Relaxed structures from a DFT study of a Si dangling bond (backed by three Si, a model of the Pb1 centre) near the interface of SiO2 on Si(001)

They can include metastable forms and reference structures, such as a clean host or a free molecule. Learned potentials proposed many of the starting structures, and made any amorphous part.

A reaction's end (FH7O86Si166), relaxed in r2SCAN:
260
Lattice="12.1738 0 0 0 12.1738 0 -0.3008 0.1299 29.8115" pbc="T T T"
O 0.955 8.324 0.012
Si 9.399 11.266 0.121
O 3.83 1.372 0.227
O 6.031 5.905 0.169
Si 2.453 8.952 0.388
Si 2.274 0.92 0.541
O 10.453 10.098 0.478
Si 11.719 7.673 0.641
Si 5.302 1.913 0.72
Si 11.925 3.906 0.741
Si 4.496 5.495 0.661
Si 7.486 6.575 0.69
Si 7.146 10.613 0.69
Si 9.58 3.283 0.901
O 9.933 0.314 1.023
Si 2.33 10.977 1.684
Si 3.536 7.332 1.797
Si 7.204 8.576 1.919
Si 10.918 9.436 1.931
Si 6.124 0.097 1.985
Si 1.128 2.427 1.957
Si 12.111 5.866 1.99
Si 4.818 3.706 2.11
Si 8.446 4.953 2.064
Si 9.687 1.399 2.229
Si 5.329 8.005 3.236
Si 0.526 10.416 3.173
Si 4.171 11.557 3.168
Si 2.917 3.124 3.344
Si 1.784 6.64 3.25
Si 9.04 9.102 3.325
Si 6.655 4.281 3.422
Si 10.271 5.551 3.409
Si 7.837 0.698 3.462
Si 11.599 1.786 3.467
Si 1.139 8.545 4.545
Si 3.546 1.21 4.589
Si 5.999 6.18 4.646
Si 4.759 9.795 4.636
Si 10.894 3.679 4.716
Si 2.372 4.921 4.729
Si 8.454 10.96 4.684
Si -0.039 12.107 4.734
Si 7.22 2.489 4.81
Si 9.659 7.351 4.761
Si 1.783 0.604 6.04
Si 5.341 1.832 6.033
Si 4.21 5.529 6.046
Si 11.531 7.974 6.022
Si 2.938 9.152 5.982
Si 6.601 10.367 6.019
Si 9.078 3.077 6.098
Si 0.535 4.31 6.064
Si 7.808 6.739 6.063
Si 10.272 11.555 6.06
Si 9.678 1.228 7.411
Si 1.151 2.456 7.384
Si 4.784 3.677 7.391
Si 8.437 4.91 7.424
Si -0.068 6.14 7.401
Si 3.574 7.352 7.388
Si 7.212 8.56 7.418
Si 10.89 9.754 7.429
Si 2.365 10.959 7.395
Si 5.993 12.192 7.39
Si 7.83 0.637 8.745
Si 11.501 1.859 8.757
Si 2.965 3.079 8.752
Si 6.607 4.275 8.767
Si 10.277 5.527 8.761
Si 1.759 6.728 8.758
Si 5.395 7.939 8.777
Si 9.05 9.145 8.781
Si 0.538 10.391 8.772
Si 4.179 11.571 8.759
Si -0.068 0.053 10.129
Si 3.569 1.245 10.103
Si 7.238 2.46 10.122
Si 10.902 3.695 10.117
Si 2.377 4.9 10.122
Si 5.992 6.095 10.143
Si 9.643 7.308 10.148
Si 1.129 8.548 10.107
Si 4.791 9.765 10.128
Si 8.442 10.997 10.111
Si 1.752 0.662 11.493
Si 5.397 1.846 11.456
Si 9.067 3.104 11.476
Si 0.572 4.278 11.483
Si 4.174 5.497 11.53
Si 7.819 6.68 11.519
Si 11.484 7.927 11.472
Si 2.954 9.138 11.455
Si 6.616 10.396 11.473
Si 10.264 11.627 11.467
Si 9.685 1.299 12.832
Si -0.029 6.102 12.823
Si 7.192 8.55 12.801
Si 10.836 9.768 12.781
Si 2.337 10.962 12.781
Si 6.001 12.224 12.838
Si 1.19 2.485 12.902
Si 4.811 3.639 12.858
Si 8.45 4.866 12.929
Si 3.536 7.349 12.867
Si 8.995 9.198 14.134
Si 0.504 10.326 14.103
Si 4.145 11.554 14.143
Si 7.834 0.748 14.171
Si 11.5 1.904 14.223
Si 10.36 5.512 14.198
Si 5.377 7.981 14.179
Si 3.054 3.013 14.297
Si 6.582 4.226 14.289
Si 1.74 6.698 14.264
Si 9.726 7.402 15.45
Si -0.096 12.156 15.432
Si 5.979 6.164 15.501
Si 8.373 11.068 15.45
Si 3.594 1.104 15.639
Si 10.928 3.714 15.65
Si 2.509 4.891 15.615
Si 1.054 8.548 15.574
Si 4.778 9.785 15.565
Si 7.155 2.393 15.757
Si 7.947 6.589 16.662
Si 10.284 11.442 16.736
Si 1.778 0.109 16.821
Si 2.833 9.359 16.833
Si 6.445 10.93 16.794
Si 8.893 3.553 16.899
Si 0.686 4.328 16.94
Si 11.254 8.465 16.904
Si 5.544 1.054 17.008
Si 4.31 5.575 17.03
O 8.294 5.063 17.145
O 10.736 9.961 17.273
O 2.325 10.827 17.338
O 0.408 5.789 17.608
H 4.8 4.353 17.737
H 10.039 0.156 17.904
O 7.847 7.625 17.919
O 1.265 0.772 18.218
O 1.039 3.359 18.209
O 3.07 8.43 18.177
O 6.891 10.162 18.19
O 9.235 3.1 18.439
O 11.351 7.848 18.415
Si 4.144 7.305 18.666
Si 7.033 8.676 18.826
Si 11.715 6.345 18.852
O 10.375 5.467 18.986
O 5.539 8.078 18.98
Si 1.587 2.102 19.061
Si 4.612 1.36 19.205
O 3.199 2.202 19.246
Si 9.673 4.152 19.603
O 4.335 12.031 19.795
O 3.708 6.719 20.14
O 5.624 2.15 20.196
O 0.419 6.319 20.188
O 7.847 8.809 20.212
O 8.402 4.647 20.441
O 0.794 1.988 20.468
O 10.766 3.424 20.507
H 2.132 11.023 20.566
O 6.059 5.71 20.795
Si 3.463 11.398 21.035
O 10.595 0.879 21.145
O 8.004 1.473 21.067
H 2.401 7.957 21.106
O 8.732 11.148 21.115
Si 11.54 2.204 21.197
Si 4.701 6.358 21.393
Si 6.558 2.034 21.512
Si 7.266 4.928 21.53
Si 8.129 9.706 21.53
Si 9.111 0.444 21.646
Si 0.533 6.931 21.676
O 4.203 10.098 21.652
O 1.716 8.024 21.78
O 6.738 3.518 22.131
O 11.312 7.641 22.061
O 3.35 0.357 22.191
O 5.077 7.707 22.186
O 3.99 5.257 22.334
O 6.721 9.845 22.298
O 9.193 9.04 22.527
O 5.866 1.073 22.63
Si 5.237 9.27 22.565
O 11.773 2.656 22.732
O 0.767 5.662 22.653
O 7.767 5.851 22.764
Si 4.338 1.142 23.195
O 3.906 2.694 23.152
O 9.962 4.583 23.2
Si 10.387 8.235 23.23
O 9.01 0.532 23.262
Si 3.868 4.235 23.584
Si 10.985 3.516 23.855
Si 8.943 5.655 23.862
O 9.727 7.041 24.115
Si 1.065 5.292 24.189
O 11.287 9.146 24.228
O 4.98 9.442 24.161
O 2.445 4.483 24.295
O 11.278 0.247 24.459
Si 9.827 0.94 24.587
O 4.237 0.466 24.669
O 10.068 2.529 24.742
O 5.034 4.519 24.68
O -0.108 4.317 24.752
O 1.676 12.033 24.935
O 1.129 6.65 25.044
O 4.793 7.065 25.121
O 8.368 5.105 25.26
Si 5.417 8.526 25.427
O 7.043 8.499 25.605
Si 0.205 12.17 25.601
Si 3.064 0.135 25.738
Si 11.173 9.379 25.838
O 9.054 0.458 25.897
Si 4.934 5.634 25.852
O 9.58 9.419 26.097
O -0.248 10.757 26.292
Si 1.11 7.381 26.482
O 2.238 8.539 26.466
O 0.297 1.322 26.573
O 11.852 8.136 26.644
Si 8.06 9.269 26.616
O 2.896 1.433 26.702
Si 7.734 5.083 26.74
O 6.268 5.759 26.746
O 3.257 11.043 26.713
O 3.665 5.269 26.764
O 4.776 9.027 26.825
O 7.457 10.76 26.793
O 7.443 3.567 27.202
Si 3.283 9.514 27.223
Si 8.268 12.101 27.182
Si 1.547 1.945 27.45
O 1.73 3.568 27.609
O 1.393 6.232 27.613
O 8.726 5.891 27.741
O 7.27 1.045 27.764
Si 2.474 5.015 27.816
O 8.154 8.483 28.028
Si 7.286 2.521 28.416
O 9.316 11.73 28.361
Si 8.727 7.156 28.786
O 2.944 9.422 28.805
O 1.287 1.225 28.882
H 5.449 8.632 29.016
H -0.148 4.276 29.144
F 5.964 10.673 29.148
O 5.902 2.607 29.27
O 3.174 5.127 29.277
O 10.253 7.426 29.33
H 5.156 8.03 29.327
O 8.57 2.798 29.354

A reaction's end (FH5O86Si166), relaxed in r2SCAN:
258
Lattice="12.1738 0 0 0 12.1738 0 -0.3008 0.1299 29.8115" pbc="T T T"
O 0.969 8.328 0.006
O 5.977 6.072 0.103
Si 9.369 11.25 0.107
O 3.819 1.389 0.216
Si 2.466 8.949 0.402
Si 2.268 0.924 0.54
O 10.43 10.094 0.479
Si 4.488 5.554 0.637
Si 11.73 7.679 0.633
Si 5.297 1.926 0.699
Si 11.915 3.911 0.731
Si 7.465 6.62 0.667
Si 7.115 10.572 0.668
Si 9.567 3.287 0.89
O 9.881 0.308 1.008
Si 2.328 10.982 1.68
Si 3.52 7.339 1.825
Si 6.112 0.091 1.947
Si 1.121 2.435 1.949
Si 7.201 8.581 1.944
Si 10.915 9.435 1.925
Si 8.418 4.968 2.031
Si 12.105 5.87 1.983
Si 4.825 3.739 2.07
Si 9.669 1.398 2.216
Si 5.322 8.005 3.25
Si 0.521 10.42 3.166
Si 4.17 11.562 3.156
Si 2.923 3.142 3.317
Si 1.767 6.641 3.261
Si 9.045 9.103 3.332
Si 7.818 0.692 3.441
Si 11.587 1.785 3.45
Si 6.647 4.287 3.41
Si 10.25 5.557 3.386
Si 1.128 8.551 4.545
Si 3.544 1.223 4.569
Si 5.993 6.177 4.648
Si 4.753 9.805 4.635
Si 10.878 3.681 4.694
Si 2.366 4.919 4.725
Si 8.446 10.965 4.678
Si -0.046 12.112 4.725
Si 7.207 2.486 4.791
Si 9.652 7.346 4.759
Si 1.779 0.612 6.024
Si 5.333 1.836 6.024
Si 0.521 4.308 6.049
Si 4.201 5.529 6.044
Si 11.523 7.974 6.02
Si 2.93 9.158 5.978
Si 6.596 10.371 6.016
Si 9.067 3.075 6.082
Si 7.802 6.738 6.062
Si 10.265 11.56 6.053
Si 9.67 1.232 7.403
Si 1.142 2.458 7.374
Si 4.777 3.677 7.387
Si 8.43 4.906 7.417
Si -0.074 6.138 7.393
Si 3.567 7.355 7.383
Si 7.206 8.561 7.414
Si 10.88 9.757 7.423
Si 2.358 10.968 7.386
Si 5.986 12.197 7.383
Si 7.823 0.64 8.739
Si 11.494 1.86 8.75
Si 2.956 3.08 8.745
Si 6.6 4.275 8.762
Si 10.27 5.525 8.753
Si 1.752 6.728 8.752
Si 5.388 7.941 8.772
Si 9.043 9.147 8.777
Si 0.531 10.395 8.763
Si 4.172 11.575 8.752
Si -0.075 0.055 10.123
Si 3.561 1.247 10.097
Si 7.232 2.461 10.119
Si 10.896 3.696 10.112
Si 2.371 4.901 10.117
Si 5.986 6.095 10.137
Si 9.637 7.307 10.141
Si 1.123 8.55 10.099
Si 4.785 9.768 10.122
Si 8.434 10.999 10.106
Si 2.948 9.139 11.45
Si 1.745 0.662 11.488
Si 5.391 1.847 11.452
Si 9.062 3.105 11.472
Si 0.567 4.279 11.478
Si 4.169 5.497 11.525
Si 7.814 6.681 11.514
Si 11.478 7.928 11.464
Si 6.61 10.398 11.468
Si 10.258 11.627 11.462
Si 9.679 1.299 12.828
Si -0.034 6.103 12.818
Si 7.187 8.55 12.796
Si 10.831 9.768 12.775
Si 2.332 10.962 12.776
Si 5.995 12.225 12.835
Si 1.186 2.485 12.898
Si 4.807 3.64 12.856
Si 8.445 4.866 12.925
Si 3.531 7.349 12.862
Si 8.989 9.198 14.129
Si 0.499 10.326 14.098
Si 4.14 11.553 14.14
Si 7.828 0.749 14.168
Si 11.496 1.904 14.219
Si 10.355 5.513 14.195
Si 5.373 7.98 14.175
Si 3.05 3.013 14.294
Si 6.578 4.226 14.287
Si 1.736 6.698 14.26
Si 9.721 7.403 15.447
Si 8.369 11.067 15.445
Si -0.1 12.155 15.427
Si 5.977 6.165 15.5
Si 3.591 1.103 15.637
Si 10.925 3.713 15.646
Si 2.506 4.892 15.61
Si 1.05 8.547 15.57
Si 4.774 9.784 15.562
Si 7.152 2.393 15.757
Si 7.944 6.591 16.663
Si 10.279 11.442 16.731
Si 1.775 0.107 16.817
Si 2.83 9.356 16.832
Si 6.442 10.928 16.789
Si 8.892 3.554 16.898
Si 0.684 4.325 16.937
Si 11.25 8.466 16.9
Si 5.54 1.05 17.008
Si 4.306 5.574 17.027
O 8.293 5.064 17.144
O 10.732 9.961 17.268
O 2.322 10.825 17.336
O 0.402 5.786 17.601
H 4.796 4.349 17.73
H 10.034 0.157 17.899
O 7.846 7.624 17.923
O 1.262 0.771 18.213
O 1.044 3.359 18.206
O 3.066 8.426 18.177
O 6.89 10.162 18.186
O 9.238 3.102 18.437
O 11.349 7.848 18.41
Si 4.142 7.302 18.665
Si 11.715 6.346 18.848
Si 7.029 8.678 18.827
O 10.375 5.47 18.991
O 5.535 8.079 18.975
Si 1.589 2.099 19.058
Si 4.612 1.35 19.209
O 3.201 2.194 19.245
Si 9.676 4.151 19.604
O 4.335 12.024 19.807
O 3.714 6.715 20.142
O 5.626 2.142 20.198
O 0.429 6.324 20.178
O 7.836 8.816 20.217
O 8.404 4.64 20.444
O 0.797 1.984 20.465
O 10.772 3.423 20.504
H 2.139 11.007 20.581
O 6.068 5.718 20.796
O 10.597 0.878 21.143
O 8.007 1.479 21.077
H 2.413 7.964 21.101
O 8.722 11.152 21.125
Si 3.468 11.389 21.05
Si 11.544 2.203 21.195
Si 4.706 6.355 21.396
Si 6.557 2.033 21.517
Si 7.269 4.927 21.532
Si 8.127 9.705 21.538
Si 9.115 0.447 21.65
Si 0.546 6.936 21.666
O 4.214 10.096 21.674
O 1.724 8.033 21.77
O 6.731 3.52 22.131
O 11.324 7.641 22.053
O 3.351 0.348 22.205
O 5.073 7.702 22.198
O 4.005 5.244 22.332
O 6.728 9.83 22.325
O 9.206 9.04 22.519
O 5.868 1.071 22.635
O 0.786 5.668 22.642
Si 5.241 9.261 22.589
O 11.784 2.657 22.729
O 7.775 5.847 22.767
Si 4.342 1.132 23.208
O 3.902 2.681 23.162
O 9.969 4.577 23.198
Si 10.4 8.236 23.222
O 9.028 0.536 23.267
Si 3.877 4.225 23.585
Si 11.001 3.519 23.854
Si 8.955 5.655 23.86
O 9.742 7.04 24.106
Si 1.08 5.304 24.18
O 11.3 9.147 24.221
O 4.982 9.426 24.188
O 2.456 4.489 24.294
O 11.303 0.242 24.456
Si 9.853 0.939 24.589
O 4.251 0.451 24.681
O 10.096 2.528 24.749
O -0.095 4.332 24.743
O 5.044 4.496 24.682
O 1.152 6.668 25.027
O 1.703 11.99 24.965
O 4.81 7.039 25.11
O 8.387 5.112 25.263
Si 5.434 8.494 25.441
O 7.062 8.479 25.594
Si 0.224 12.157 25.604
Si 11.182 9.375 25.831
Si 3.094 12.272 25.761
O 9.074 0.456 25.896
Si 4.945 5.614 25.852
O 9.588 9.415 26.084
O -0.248 10.752 26.297
Si 1.124 7.379 26.476
O 2.26 8.529 26.499
O 0.317 1.318 26.563
O 11.866 8.133 26.634
Si 8.07 9.263 26.603
O 2.915 1.393 26.729
Si 7.748 5.076 26.739
O 6.277 5.742 26.748
O 3.323 11.002 26.728
O 3.674 5.255 26.763
O 7.46 10.754 26.772
O 4.816 8.951 26.867
O 7.462 3.553 27.184
Si 8.273 12.092 27.168
Si 3.334 9.476 27.255
Si 1.562 1.927 27.453
O 1.751 3.549 27.611
O 1.384 6.21 27.589
O 7.27 1.032 27.753
Si 2.476 5.008 27.808
O 8.728 5.883 27.753
O 8.169 8.484 28.018
Si 7.289 2.512 28.399
O 9.312 11.713 28.351
Si 8.735 7.162 28.783
O 3.015 9.374 28.841
O 1.276 1.213 28.882
H -0.157 4.28 29.134
O 5.899 2.609 29.244
F 5.917 10.484 29.157
O 8.566 2.79 29.344
O 3.16 5.154 29.273
O 10.264 7.428 29.322

A reaction's end (FH7O86Si166), relaxed in HSE06:
260
Lattice="12.1738 0 0 0 12.1738 0 -0.3008 0.1299 29.8115" pbc="T T T"
O 0.978 8.33 0.037
O 5.993 6.084 0.135
Si 9.4 11.265 0.158
O 3.797 1.457 0.297
Si 2.47 8.966 0.414
O 10.47 10.116 0.513
Si 2.266 0.935 0.572
Si 4.5 5.561 0.65
Si 5.306 1.924 0.725
Si 7.479 6.624 0.702
Si 11.74 7.683 0.662
Si 7.168 10.545 0.683
Si 11.924 3.916 0.78
Si 9.587 3.295 0.948
O 9.901 0.323 1.057
Si 2.341 10.989 1.705
Si 3.536 7.352 1.832
Si 6.127 0.069 1.935
Si 1.12 2.434 1.986
Si 12.118 5.879 2.016
Si 7.24 8.581 1.986
Si 10.936 9.438 1.954
Si 4.845 3.747 2.088
Si 8.43 4.977 2.069
Si 9.673 1.404 2.264
Si 0.54 10.421 3.192
Si 4.191 11.559 3.164
Si 2.938 3.145 3.328
Si 1.788 6.65 3.276
Si 5.339 8.012 3.261
Si 6.657 4.295 3.437
Si 10.265 5.564 3.415
Si 9.071 9.094 3.367
Si 7.806 0.69 3.455
Si 11.595 1.788 3.486
Si 3.561 1.224 4.573
Si 1.145 8.553 4.564
Si 4.767 9.807 4.647
Si 10.889 3.687 4.718
Si 2.381 4.921 4.735
Si 6.005 6.187 4.663
Si 8.454 10.965 4.689
Si -0.035 12.11 4.747
Si 7.214 2.486 4.807
Si 9.675 7.347 4.793
Si 1.796 0.613 6.03
Si 5.341 1.838 6.034
Si 11.545 7.975 6.041
Si 2.946 9.16 5.99
Si 6.607 10.37 6.027
Si 9.074 3.077 6.094
Si 0.537 4.313 6.06
Si 4.214 5.532 6.054
Si 7.813 6.742 6.077
Si 10.272 11.56 6.064
Si 9.678 1.233 7.409
Si 1.154 2.458 7.376
Si 4.785 3.679 7.392
Si 8.437 4.907 7.424
Si -0.058 6.138 7.406
Si 3.578 7.356 7.391
Si 7.215 8.564 7.424
Si 10.889 9.759 7.432
Si 2.369 10.97 7.392
Si 5.995 12.198 7.388
Si 7.83 0.642 8.74
Si 11.504 1.862 8.748
Si 2.965 3.081 8.747
Si 6.607 4.275 8.765
Si 10.28 5.525 8.755
Si 1.764 6.729 8.758
Si 5.397 7.941 8.777
Si 9.052 9.147 8.781
Si 0.54 10.4 8.765
Si 4.181 11.576 8.755
Si -0.069 0.059 10.12
Si 3.567 1.248 10.095
Si 7.238 2.461 10.117
Si 10.904 3.695 10.109
Si 2.379 4.9 10.116
Si 5.992 6.094 10.136
Si 9.643 7.305 10.139
Si 1.129 8.552 10.096
Si 4.791 9.768 10.12
Si 8.441 11.001 10.104
Si 5.396 1.848 11.446
Si 2.953 9.14 11.442
Si 1.75 0.665 11.482
Si 9.067 3.105 11.465
Si 0.573 4.278 11.472
Si 4.175 5.496 11.521
Si 7.82 6.678 11.508
Si 11.483 7.928 11.457
Si 6.615 10.4 11.461
Si 10.264 11.631 11.455
Si 9.682 1.301 12.819
Si 4.808 3.639 12.847
Si -0.031 6.103 12.805
Si 3.533 7.348 12.849
Si 7.191 8.55 12.78
Si 10.835 9.77 12.761
Si 2.334 10.963 12.762
Si 6 12.227 12.825
Si 1.189 2.486 12.891
Si 8.447 4.863 12.916
Si 8.992 9.203 14.108
Si 0.502 10.323 14.081
Si 4.142 11.557 14.119
Si 7.831 0.752 14.157
Si 11.498 1.903 14.206
Si 10.358 5.511 14.178
Si 1.739 6.696 14.243
Si 5.375 7.981 14.154
Si 3.052 3.014 14.284
Si 6.578 4.224 14.275
Si 9.721 7.405 15.418
Si 8.373 11.069 15.427
Si -0.099 12.15 15.407
Si 5.976 6.166 15.478
Si 1.055 8.545 15.549
Si 4.775 9.787 15.531
Si 3.59 1.099 15.617
Si 10.923 3.713 15.629
Si 2.503 4.895 15.597
Si 7.146 2.392 15.744
Si 7.943 6.598 16.633
Si 10.285 11.431 16.712
Si 1.776 0.098 16.794
Si 2.838 9.354 16.804
Si 6.439 10.929 16.758
Si 8.885 3.561 16.875
Si 0.683 4.317 16.922
Si 11.253 8.456 16.871
Si 5.533 1.042 16.99
Si 4.308 5.574 17.005
O 8.294 5.072 17.106
O 10.741 9.951 17.238
O 2.329 10.82 17.305
O 0.398 5.765 17.607
H 4.797 4.348 17.703
H 10.044 0.139 17.884
O 7.847 7.634 17.888
O 3.084 8.421 18.142
O 1.261 0.755 18.19
O 1.049 3.334 18.172
O 6.876 10.158 18.152
O 9.213 3.114 18.417
O 11.342 7.834 18.377
Si 4.152 7.299 18.643
Si 11.703 6.34 18.836
Si 7.03 8.681 18.796
Si 1.579 2.081 19.036
O 10.365 5.465 18.986
O 5.546 8.069 18.953
Si 4.598 1.328 19.2
O 3.189 2.172 19.233
Si 9.658 4.149 19.589
O 4.316 12.009 19.805
O 3.721 6.72 20.122
O 5.618 2.113 20.185
O 0.401 6.33 20.174
O 7.839 8.829 20.182
O 0.769 1.97 20.433
O 8.398 4.644 20.441
O 10.744 3.4 20.479
H 2.128 10.999 20.609
O 6.072 5.735 20.801
O 7.99 1.466 21.086
H 2.396 7.949 21.076
O 8.706 11.149 21.133
Si 3.459 11.392 21.063
O 10.576 0.868 21.151
Si 11.524 2.19 21.173
Si 4.699 6.359 21.384
Si 6.539 2.024 21.508
Si 7.262 4.923 21.526
Si 8.118 9.695 21.518
Si 9.097 0.439 21.661
Si 0.53 6.944 21.656
O 1.704 8.044 21.735
O 4.209 10.113 21.705
O 6.712 3.515 22.102
O 11.315 7.647 22.059
O 3.344 0.369 22.197
O 5.036 7.7 22.205
O 4 5.237 22.306
O 6.721 9.798 22.305
O 9.196 9.03 22.495
O 5.853 1.081 22.64
O 0.784 5.683 22.633
Si 5.233 9.255 22.596
O 11.764 2.656 22.702
O 7.762 5.819 22.778
Si 4.328 1.142 23.211
O 3.902 2.692 23.183
O 9.97 4.589 23.2
Si 10.38 8.235 23.218
O 9.005 0.532 23.278
Si 3.875 4.242 23.575
Si 10.996 3.517 23.834
Si 8.947 5.65 23.864
O 9.713 7.046 24.097
Si 1.073 5.303 24.166
O 11.268 9.143 24.224
O 5.002 9.425 24.195
O 2.457 4.511 24.278
O 11.268 0.249 24.474
Si 9.83 0.953 24.591
O 4.229 0.448 24.677
O 10.08 2.538 24.728
O -0.087 4.311 24.717
O 5.038 4.543 24.666
O 1.659 12.073 24.898
O 1.12 6.652 25.031
O 4.817 7.072 25.188
O 8.399 5.115 25.278
Si 5.434 8.535 25.48
Si 0.209 12.173 25.6
O 7.059 8.531 25.65
Si 3.043 12.28 25.729
Si 11.189 9.375 25.832
O 9.063 0.492 25.918
Si 4.942 5.62 25.87
O 9.6 9.437 26.12
O -0.226 10.747 26.274
Si 1.113 7.344 26.486
O 2.281 8.449 26.53
O 0.295 1.299 26.602
O 11.874 8.134 26.634
O 3.151 10.957 26.631
O 2.881 1.388 26.71
Si 8.091 9.279 26.653
Si 7.762 5.078 26.754
O 3.674 5.229 26.77
O 6.28 5.708 26.758
O 4.804 9.042 26.883
O 7.5 10.777 26.865
O 7.503 3.553 27.214
Si 3.288 9.485 27.249
Si 8.335 12.111 27.216
Si 1.553 1.911 27.474
O 1.757 3.53 27.645
O 1.367 6.166 27.587
O 7.289 1.046 27.792
Si 2.481 4.989 27.823
O 8.729 5.893 27.769
H 5.793 0.384 27.971
O 8.192 8.482 28.05
F 4.949 12.221 28.204
Si 7.321 2.547 28.45
O 9.361 11.774 28.407
Si 8.749 7.158 28.814
O 2.992 9.415 28.841
O 1.292 1.2 28.907
H -0.16 4.271 29.178
O 5.926 2.615 29.275
O 3.178 5.172 29.277
H 6.114 10.384 29.255
O 8.594 2.807 29.389
O 10.273 7.422 29.356
